Relaxed structures: Ag(111) on C-ended MoC(0001) (tungsten carbide structure)

The metal film is strained to fit the substrate, and the learned potential PET-MAD placed it. DFT then relaxed the substrate's upper half and the film's two nearest planes, with the rest of the film rigid.

The strained film alone (28 Ag atoms), relaxed in r2SCAN+rVV10:
28
Lattice="-7.2649 2.5166 0 1.453 -7.5499 0 0 0 26.7994" pbc="T T F"
Ag 1.409 -7.478 13.912
Ag -2.951 -5.105 13.926
Ag -4.279 -2.513 13.916
Ag 0.036 -4.996 14.074
Ag -1.452 -2.561 14.076
Ag -5.859 0.017 14.071
Ag -2.905 0.008 14.13
Ag -0.001 -3.329 16.448
Ag -0.408 -6.249 16.482
Ag -2.683 -4.342 16.483
Ag -5.049 -2.623 16.484
Ag -2.325 -1.522 16.481
Ag -4.539 0.297 16.475
Ag -6.805 2.019 16.485
Ag -2.097 -5.985 18.791
Ag 0.602 -4.906 18.791
Ag -4.38 -4.187 18.791
Ag -1.681 -3.108 18.791
Ag -3.965 -1.311 18.791
Ag -1.266 -0.232 18.791
Ag -6.248 0.487 18.791
Ag 1.225 -6.464 21.143
Ag -1.059 -4.666 21.143
Ag -3.342 -2.869 21.143
Ag -0.644 -1.79 21.143
Ag -5.625 -1.071 21.143
Ag -2.927 0.007 21.143
Ag -5.21 1.805 21.143

The substrate's slab alone (21 C and 21 Mo atoms), relaxed in r2SCAN+rVV10:
42
Lattice="-7.2649 2.5166 0 1.453 -7.5499 0 0 0 26.7994" pbc="T T F"
Mo -2.906 -5.033 5.5
Mo 0 -5.033 5.5
Mo -4.359 -2.516 5.5
Mo -1.453 -2.516 5.5
Mo -5.812 0 5.5
Mo -2.906 0 5.5
Mo 0 0 5.5
C -1.453 -5.872 6.826
C -5.812 -3.356 6.826
C -2.906 -3.356 6.826
C 0 -3.356 6.826
C -4.359 -0.839 6.826
C -1.453 -0.839 6.826
C -5.812 1.678 6.826
Mo -2.906 -5.033 8.279
Mo 0 -5.033 8.279
Mo -4.359 -2.517 8.279
Mo -1.453 -2.517 8.279
Mo -5.812 0 8.279
Mo -2.906 0 8.279
Mo 0 0 8.279
C -1.452 -5.873 9.635
C -5.811 -3.356 9.635
C -2.905 -3.356 9.635
C 0.001 -3.356 9.635
C -4.358 -0.839 9.635
C -1.452 -0.839 9.635
C -5.811 1.677 9.635
Mo 1.453 -7.549 11.148
Mo -2.905 -5.032 11.148
Mo 0.001 -5.032 11.148
Mo -4.358 -2.516 11.148
Mo -1.452 -2.516 11.148
Mo -5.811 0.001 11.148
Mo -2.905 0.001 11.148
C -1.454 -5.869 12.229
C -5.813 -3.353 12.229
C -2.907 -3.353 12.229
C -0.001 -3.353 12.229
C -4.36 -0.836 12.229
C -1.454 -0.836 12.229
C -5.813 1.68 12.229

The strained film alone (28 Ag atoms), relaxed in r2SCAN+rVV10:
28
Lattice="-7.2649 2.5166 0 1.453 -7.5499 0 0 0 26.7994" pbc="T T F"
Ag -3.684 -5.764 14.547
Ag -0.985 -4.686 14.547
Ag -5.967 -3.967 14.547
Ag -3.268 -2.888 14.547
Ag -0.57 -1.809 14.547
Ag -5.552 -1.09 14.547
Ag -2.853 -0.012 14.547
Ag -0.369 -6.248 16.873
Ag -2.653 -4.45 16.873
Ag 0.046 -3.372 16.873
Ag -4.936 -2.653 16.873
Ag -2.238 -1.574 16.873
Ag -4.521 0.224 16.873
Ag -6.804 2.021 16.873
Ag -2.045 -6.022 19.184
Ag 0.653 -4.943 19.184
Ag -4.328 -4.224 19.184
Ag -1.63 -3.146 19.184
Ag -3.913 -1.348 19.184
Ag -1.215 -0.27 19.184
Ag -6.196 0.45 19.184
Ag -1.007 -4.704 21.537
Ag -5.989 -3.985 21.537
Ag -3.291 -2.906 21.537
Ag -0.592 -1.827 21.537
Ag -5.574 -1.108 21.537
Ag -2.875 -0.03 21.537
Ag -5.159 1.768 21.537
